Relaxed surfaces of PbSrCa2Se4 (P4/mmm)

Miller indices refer to the conventional cell with roughly a = 6.1 Å, c = 6.1 Å. A slab's termination, or an adsorbate's site, needn't be the most stable one. Unless it was free, the lattice is the bulk crystal's, which may come from another functional.

A (100) slab (6 Ca, 3 Pb, 12 Se and 3 Sr atoms), relaxed in r2SCAN with the first 8 atoms held:
24
Lattice="6.0904 0 0 0 6.1016 0 0 0 30.654" pbc="T T F"
Se 0 0 13.802
Ca 3.045 0 13.802
Sr 0 3.051 13.802
Se 3.045 3.051 13.802
Pb 0 0 16.852
Se 3.045 0 16.852
Se 0 3.051 16.852
Ca 3.045 3.051 16.852
Se 0 0 7.577
Sr 0 3.051 7.699
Se 3.045 3.051 7.791
Ca 3.045 0 7.915
Pb 0 0 10.679
Se 0 3.051 10.721
Se 3.045 0 10.795
Ca 3.045 3.051 10.774
Se 3.045 3.051 19.834
Ca 3.045 0 19.91
Se 0 0 19.956
Sr 0 3.051 19.958
Se 3.045 0 22.831
Ca 3.045 3.051 22.782
Pb 0 0 22.87
Se 0 3.051 23.019

A (110) slab (6 Ca, 3 Pb, 12 Se and 3 Sr atoms), relaxed in r2SCAN:
24
Lattice="6.0904 0 0 0 8.629 0 0 0 28.3435" pbc="T T F"
Se 0 6.487 7.673
Ca 3.045 6.452 8.103
Pb 0 4.515 9.789
Se 3.045 4.35 9.945
Sr 0 8.6 9.86
Se 3.045 8.582 9.956
Se 0 6.392 11.934
Se 0 2.1 12.034
Ca 3.045 2.144 11.987
Ca 3.045 6.449 12.058
Se 3.045 0.005 14.172
Pb 0 0.101 14.172
Sr 0 4.273 14.172
Se 3.045 4.287 14.172
Se 0 2.1 16.309
Ca 3.045 6.449 16.286
Ca 3.045 2.144 16.357
Se 0 6.392 16.409
Se 3.045 4.35 18.398
Se 3.045 8.582 18.387
Sr 0 8.6 18.483
Pb 0 4.515 18.555
Ca 3.045 6.452 20.24
Se 0 6.487 20.67

A (001) slab (6 Ca, 3 Pb, 12 Se and 3 Sr atoms), relaxed in r2SCAN with the first 8 atoms held:
24
Lattice="6.1016 0 0 0 6.1016 0 0 0 30.6259" pbc="T T F"
Pb 0 0 13.79
Se 3.051 0 13.79
Se 0 3.051 13.79
Sr 3.051 3.051 13.79
Se 0 0 16.836
Ca 3.051 0 16.836
Ca 0 3.051 16.836
Se 3.051 3.051 16.836
Sr 3.051 3.051 7.698
Pb 0 0 7.828
Se 3.051 0 7.767
Se 0 3.051 7.767
Se 0 0 10.707
Ca 3.051 0 10.705
Ca 0 3.051 10.705
Se 3.051 3.051 10.745
Se 3.051 0 19.885
Se 0 3.051 19.885
Sr 3.051 3.051 19.903
Pb 0 0 19.962
Ca 3.051 0 22.803
Ca 0 3.051 22.803
Se 0 0 23.004
Se 3.051 3.051 23.009

A (201) slab (8 Ca, 4 Pb, 16 Se and 4 Sr atoms), relaxed in r2SCAN with the first 16 atoms held:
32
Lattice="6.1016 0 0 0 13.6235 0 0 0 27.6747" pbc="T T F"
Ca 0 6.802 11.792
Se 3.051 6.802 11.792
Se 0 13.613 11.792
Ca 3.051 13.613 11.792
Pb 0 2.713 13.155
Se 3.051 2.713 13.155
Se 0 9.524 13.155
Sr 3.051 9.524 13.155
Se 0 5.435 14.519
Ca 3.051 5.435 14.519
Ca 0 12.247 14.519
Se 3.051 12.247 14.519
Se 0 1.346 15.883
Sr 3.051 1.346 15.883
Pb 0 8.158 15.883
Se 3.051 8.158 15.883
Se 0 12.588 7.67
Sr 3.051 12.473 7.812
Se 3.051 1.447 9.158
Ca 0 1.425 9.267
Pb 0 11.181 10.256
Se 0 4.178 10.361
Se 3.051 11.046 10.379
Sr 3.051 4.136 10.479
Se 0 10.878 17.101
Ca 3.051 10.887 17.07
Ca 0 3.955 17.15
Se 3.051 4.12 17.188
Pb 0 0.086 18.552
Se 3.051 13.522 18.622
Ca 3.051 2.591 19.559
Se 0 2.774 19.778
